Relaxed structures: Fm-3m CaSe(100) on Pbam Bi2Al4O9(100)

8 cells of CaSe(100) on 3 of Bi2Al4O9(100), with [011] along [010]; the film is strained by +1.7% and −3.2% in the plane and +0.4% along its normal. The learned potential PET-MAD placed the film on the substrate, for up to three pairs of terminations. DFT then relaxed up to 6 Å on each side of the interface, with the rest of the substrate held and the rest of the film rigid, and the same atoms of each slab alone.

The interface (60 Al, 30 Bi, 56 Ca, 135 O and 56 Se atoms), relaxed in r2SCAN+rVV10:
337
Lattice="0 8.1016 0 -17.0299 0 0 0 0 56" pbc="T T F"
Bi -11.352 1.064 7.415
Bi -5.675 1.064 7.415
Bi 0.001 1.064 7.415
O -11.352 7.503 8.628
O -5.676 7.503 8.628
O 0.001 7.503 8.628
O -15.659 1.789 8.739
O -12.726 1.779 8.743
O -9.983 1.789 8.739
O -7.049 1.779 8.743
O -4.306 1.789 8.739
O -1.372 1.779 8.743
O -14.193 7.452 8.829
O -8.516 7.452 8.829
O -2.84 7.452 8.829
Al -14.192 2.262 9.512
Al -8.516 2.262 9.512
Al -2.839 2.262 9.512
Al -15.594 7.83 9.793
Al -12.789 7.832 9.789
Al -9.917 7.83 9.793
Al -7.113 7.832 9.789
Al -4.24 7.83 9.793
Al -1.436 7.832 9.789
O -14.193 3.84 10.133
O -8.516 3.84 10.133
O -2.839 3.84 10.133
O -14.196 0.953 10.833
O -8.52 0.953 10.833
O -2.843 0.953 10.833
O -11.354 0.478 10.866
O -5.678 0.478 10.866
O -0.001 0.478 10.866
O -15.581 6.399 10.934
O -12.803 6.402 10.935
O -9.905 6.399 10.934
O -7.126 6.402 10.935
O -4.228 6.399 10.934
O -1.449 6.402 10.935
Al -14.191 5.299 11.058
Al -8.514 5.299 11.058
Al -2.838 5.299 11.058
Bi -11.353 2.693 11.184
Bi -5.677 2.693 11.184
Bi 0 2.693 11.184
Bi -11.354 6.749 12.459
Bi -5.677 6.749 12.459
Bi -0.001 6.749 12.459
Al -14.192 1.318 12.604
Al -8.516 1.318 12.604
Al -2.839 1.318 12.604
O -11.353 4.592 12.647
O -5.676 4.592 12.647
O 0 4.592 12.647
O -14.192 4.758 12.727
O -8.515 4.758 12.727
O -2.839 4.758 12.727
O -15.623 2.356 12.783
O -12.761 2.356 12.78
O -9.947 2.356 12.783
O -7.085 2.356 12.78
O -4.27 2.356 12.783
O -1.408 2.356 12.78
O -14.192 0 13.748
O -8.515 0 13.748
O -2.838 0 13.748
Al -15.553 4.051 13.748
Al -12.831 4.051 13.748
Al -9.876 4.051 13.748
Al -7.154 4.051 13.748
Al -4.199 4.051 13.748
Al -1.477 4.051 13.748
O -15.609 5.721 14.721
O -12.774 5.721 14.721
O -9.932 5.721 14.721
O -7.098 5.721 14.721
O -4.256 5.721 14.721
O -1.421 5.721 14.721
O -14.192 3.345 14.805
O -8.515 3.345 14.805
O -2.838 3.345 14.805
O -11.353 3.496 14.849
O -5.677 3.496 14.849
O 0 3.496 14.849
Al -14.192 6.788 14.892
Al -8.515 6.788 14.892
Al -2.838 6.788 14.892
Bi -11.353 1.337 15.032
Bi -5.677 1.337 15.032
Bi 0 1.337 15.032
Bi -11.353 5.388 16.311
Bi -5.677 5.388 16.311
Bi 0 5.388 16.311
Al -14.192 2.737 16.451
Al -8.515 2.737 16.451
Al -2.838 2.737 16.451
O -14.192 7.396 16.538
O -8.515 7.396 16.538
O -2.838 7.396 16.538
O -11.353 7.547 16.494
O -5.677 7.547 16.494
O 0 7.547 16.494
O -15.609 1.67 16.621
O -12.774 1.67 16.621
O -9.932 1.67 16.621
O -7.098 1.67 16.621
O -4.256 1.67 16.621
O -1.421 1.67 16.621
Al -15.553 0 17.595
Al -12.831 0 17.595
Al -9.876 0 17.595
Al -7.154 0 17.595
Al -4.199 0 17.595
Al -1.477 0 17.595
O -14.192 4.051 17.595
O -8.515 4.051 17.595
O -2.838 4.051 17.595
O -15.609 6.432 18.569
O -12.774 6.432 18.569
O -9.932 6.432 18.569
O -7.098 6.432 18.569
O -4.256 6.432 18.569
O -1.421 6.432 18.569
O -11.353 0.554 18.697
O -5.677 0.554 18.697
O 0 0.554 18.697
O -14.192 0.706 18.653
O -8.515 0.706 18.653
O -2.838 0.706 18.653
Al -14.192 5.364 18.74
Al -8.515 5.364 18.74
Al -2.838 5.364 18.74
Bi -11.353 2.713 18.88
Bi -5.677 2.713 18.88
Bi 0 2.713 18.88
Bi -11.353 6.764 20.158
Bi -5.677 6.764 20.158
Bi 0 6.764 20.158
Al -14.192 1.313 20.298
Al -8.515 1.313 20.298
Al -2.838 1.313 20.298
O -11.353 4.605 20.341
O -5.677 4.605 20.341
O 0 4.605 20.341
O -14.192 4.757 20.385
O -8.515 4.757 20.385
O -2.838 4.757 20.385
O -15.609 2.381 20.469
O -12.774 2.381 20.469
O -9.932 2.381 20.469
O -7.098 2.381 20.469
O -4.256 2.381 20.469
O -1.421 2.381 20.469
O -14.192 0 21.443
O -8.515 0 21.443
O -2.838 0 21.443
Al -15.553 4.051 21.443
Al -12.831 4.051 21.443
Al -9.876 4.051 21.443
Al -7.154 4.051 21.443
Al -4.199 4.051 21.443
Al -1.477 4.051 21.443
O -15.632 5.732 22.388
O -12.76 5.747 22.426
O -9.947 5.748 22.384
O -4.273 5.734 22.405
O -1.406 5.75 22.414
O -7.089 5.768 22.42
O -14.187 3.332 22.463
O -8.509 3.347 22.469
O -2.837 3.334 22.45
O -11.356 3.517 22.554
O -5.689 3.514 22.555
O -0.008 3.499 22.561
Al -14.21 6.772 22.569
Al -8.53 6.79 22.607
Al -2.847 6.777 22.583
Bi -11.333 1.361 22.748
Bi -17.008 1.324 22.77
Bi -5.67 1.361 22.754
Bi -11.335 5.418 23.997
Bi -5.691 5.412 24.015
Bi -0.01 5.377 24.01
Al -14.157 2.77 24.127
Al -8.449 2.817 24.139
Al -2.755 2.802 24.111
O -1.441 1.631 24.281
O -15.566 1.703 24.29
O -12.78 1.653 24.274
O -7.112 1.652 24.293
O -9.892 1.786 24.287
O -4.211 1.786 24.279
O -14.241 7.151 24.329
O -11.282 7.641 24.319
O -5.635 7.638 24.344
O -8.599 7.127 24.407
O -2.887 7.146 24.361
O -17.005 7.617 24.351
O -14.111 4.227 25.045
O -8.298 4.28 25.045
O -2.497 4.266 24.987
Al -12.738 0.196 25.432
Al -15.546 0.253 25.41
Al -4.198 0.347 25.357
Al -9.872 0.363 25.391
Al -7.058 0.226 25.5
Al -1.399 0.204 25.467
Al -14.183 5.817 25.612
Al -2.787 5.807 25.644
Al -8.499 5.823 25.734
O -12.666 6.382 26.218
O -14.142 0.622 26.379
O -2.835 0.604 26.395
O -8.493 0.668 26.4
O -4.291 5.923 26.448
O -15.613 6.276 26.45
O -1.349 6.449 26.375
O -7.024 6.473 26.396
O -11.271 0.504 26.612
O -5.568 0.545 26.617
O -16.968 0.582 26.638
O -9.884 5.993 26.74
Bi -5.521 6.898 27.737
Bi -11.377 6.881 27.763
Bi -16.976 6.976 27.778
Se -14.894 0.088 30.703
Se -2.095 0.088 30.704
Ca -12.774 2.149 30.709
Ca -4.212 2.148 30.711
Ca -8.49 2.165 30.682
Se -14.891 4.174 30.723
Se -10.639 4.198 30.681
Se -6.348 4.201 30.668
Se -2.093 4.172 30.727
Se -10.608 0.138 30.767
Se -6.372 0.138 30.778
Ca -17.008 2.142 30.754
Ca -12.784 6.177 30.918
Ca -8.493 6.189 30.859
Ca -4.2 6.175 30.926
Ca -17.01 6.154 30.995
Ca -14.875 0.122 33.704
Ca -10.612 0.127 33.716
Ca -6.37 0.128 33.717
Ca -2.108 0.122 33.705
Se -17.006 2.129 33.705
Se -12.749 2.133 33.687
Se -8.492 2.148 33.685
Se -4.234 2.136 33.689
Ca -14.872 4.14 33.71
Ca -2.109 4.139 33.712
Ca -10.619 4.15 33.683
Ca -6.366 4.151 33.683
Se -8.492 6.185 33.737
Se -17.006 6.182 33.799
Se -12.75 6.187 33.762
Se -4.233 6.186 33.765
Se -14.878 0.11 36.679
Se -10.62 0.11 36.679
Se -6.363 0.11 36.679
Se -2.105 0.11 36.679
Ca -17.006 2.135 36.679
Ca -12.749 2.135 36.679
Ca -8.492 2.135 36.679
Ca -4.234 2.135 36.679
Se -14.878 4.161 36.679
Se -10.62 4.161 36.679
Se -6.363 4.161 36.679
Se -2.105 4.161 36.679
Ca -17.006 6.186 36.679
Ca -12.749 6.186 36.679
Ca -8.492 6.186 36.679
Ca -4.234 6.186 36.679
Ca -14.878 0.11 39.651
Ca -10.62 0.11 39.651
Ca -6.363 0.11 39.651
Ca -2.105 0.11 39.651
Se -17.006 2.135 39.651
Se -12.749 2.135 39.651
Se -8.492 2.135 39.651
Se -4.234 2.135 39.651
Ca -14.878 4.161 39.651
Ca -10.62 4.161 39.651
Ca -6.363 4.161 39.651
Ca -2.105 4.161 39.651
Se -17.006 6.186 39.651
Se -12.749 6.186 39.651
Se -8.492 6.186 39.651
Se -4.234 6.186 39.651
Se -14.878 0.11 42.624
Se -10.62 0.11 42.624
Se -6.363 0.11 42.624
Se -2.105 0.11 42.624
Ca -17.006 2.135 42.624
Ca -12.749 2.135 42.624
Ca -8.492 2.135 42.624
Ca -4.234 2.135 42.624
Se -14.878 4.161 42.624
Se -10.62 4.161 42.624
Se -6.363 4.161 42.624
Se -2.105 4.161 42.624
Ca -17.006 6.186 42.624
Ca -12.749 6.186 42.624
Ca -8.492 6.186 42.624
Ca -4.234 6.186 42.624
Ca -14.878 0.11 45.608
Ca -10.62 0.11 45.608
Ca -6.363 0.11 45.608
Ca -2.105 0.11 45.608
Se -17.008 2.135 45.565
Se -12.75 2.135 45.565
Se -8.493 2.135 45.565
Se -4.235 2.135 45.565
Ca -14.878 4.161 45.608
Ca -10.62 4.161 45.608
Ca -6.363 4.161 45.608
Ca -2.105 4.161 45.608
Se -17.008 6.186 45.565
Se -12.75 6.186 45.565
Se -8.493 6.186 45.565
Se -4.235 6.186 45.565
Ca -17.007 2.135 48.466
Ca -12.749 2.135 48.466
Ca -8.492 2.135 48.466
Ca -4.234 2.135 48.466
Ca -17.007 6.186 48.466
Ca -12.749 6.186 48.466
Ca -8.492 6.186 48.466
Ca -4.234 6.186 48.466
Se -14.878 0.109 48.581
Se -10.62 0.109 48.581
Se -6.363 0.109 48.581
Se -2.106 0.109 48.581
Se -14.878 4.16 48.581
Se -10.62 4.16 48.581
Se -6.363 4.16 48.581
Se -2.106 4.16 48.581

The strained slab of Fm-3m CaSe(100) alone (56 Ca and 56 Se atoms), relaxed in r2SCAN+rVV10:
112
Lattice="0 8.1016 0 -17.0299 0 0 0 0 32" pbc="T T F"
Se -14.875 0.094 7.071
Se -10.617 0.091 7.071
Se -6.358 0.093 7.071
Se -2.1 0.093 7.071
Se -14.873 4.145 7.071
Se -10.616 4.147 7.07
Se -6.358 4.145 7.071
Se -2.101 4.144 7.07
Ca -17.003 2.119 7.186
Ca -12.745 2.119 7.186
Ca -8.488 2.12 7.187
Ca -4.229 2.119 7.186
Ca -17.002 6.169 7.188
Ca -12.746 6.17 7.187
Ca -8.486 6.17 7.186
Ca -4.228 6.17 7.187
Ca -14.875 0.093 10.043
Ca -10.617 0.093 10.044
Ca -6.359 0.093 10.043
Ca -2.101 0.092 10.043
Ca -14.873 4.145 10.044
Ca -10.617 4.145 10.043
Ca -6.359 4.145 10.044
Ca -2.102 4.144 10.044
Se -17.003 2.119 10.086
Se -12.747 2.118 10.087
Se -8.488 2.118 10.087
Se -4.231 2.119 10.085
Se -17.003 6.169 10.087
Se -12.746 6.171 10.086
Se -8.489 6.171 10.086
Se -4.231 6.17 10.086
Se -14.873 0.095 13.028
Se -10.615 0.095 13.028
Se -6.358 0.095 13.028
Se -2.1 0.095 13.028
Ca -17.001 2.12 13.028
Ca -12.744 2.12 13.028
Ca -8.486 2.12 13.028
Ca -4.229 2.12 13.028
Se -14.873 4.146 13.028
Se -10.615 4.146 13.028
Se -6.358 4.146 13.028
Se -2.1 4.146 13.028
Ca -17.001 6.171 13.028
Ca -12.744 6.171 13.028
Ca -8.486 6.171 13.028
Ca -4.229 6.171 13.028
Ca -14.873 0.095 16.001
Ca -10.615 0.095 16.001
Ca -6.358 0.095 16.001
Ca -2.1 0.095 16.001
Se -17.001 2.12 16.001
Se -12.744 2.12 16.001
Se -8.486 2.12 16.001
Se -4.229 2.12 16.001
Ca -14.873 4.146 16.001
Ca -10.615 4.146 16.001
Ca -6.358 4.146 16.001
Ca -2.1 4.146 16.001
Se -17.001 6.171 16.001
Se -12.744 6.171 16.001
Se -8.486 6.171 16.001
Se -4.229 6.171 16.001
Se -14.873 0.095 18.973
Se -10.615 0.095 18.973
Se -6.358 0.095 18.973
Se -2.1 0.095 18.973
Ca -17.001 2.12 18.973
Ca -12.744 2.12 18.973
Ca -8.486 2.12 18.973
Ca -4.229 2.12 18.973
Se -14.873 4.146 18.973
Se -10.615 4.146 18.973
Se -6.358 4.146 18.973
Se -2.1 4.146 18.973
Ca -17.001 6.171 18.973
Ca -12.744 6.171 18.973
Ca -8.486 6.171 18.973
Ca -4.229 6.171 18.973
Se -17.003 2.12 21.914
Se -12.745 2.12 21.914
Se -8.488 2.12 21.914
Se -4.23 2.12 21.914
Se -17.003 6.17 21.914
Se -12.745 6.17 21.914
Se -8.488 6.17 21.914
Se -4.23 6.17 21.914
Ca -14.873 0.094 21.957
Ca -10.615 0.094 21.957
Ca -6.358 0.094 21.957
Ca -2.1 0.094 21.957
Ca -14.873 4.145 21.957
Ca -10.615 4.145 21.957
Ca -6.358 4.145 21.957
Ca -2.1 4.145 21.957
Ca -17.002 2.119 24.815
Ca -12.744 2.119 24.815
Ca -8.487 2.119 24.815
Ca -4.229 2.119 24.815
Ca -17.002 6.17 24.815
Ca -12.744 6.17 24.815
Ca -8.487 6.17 24.815
Ca -4.229 6.17 24.815
Se -14.873 0.094 24.93
Se -10.616 0.094 24.93
Se -6.358 0.094 24.93
Se -2.101 0.094 24.93
Se -14.873 4.145 24.93
Se -10.616 4.145 24.93
Se -6.358 4.145 24.93
Se -2.101 4.145 24.93
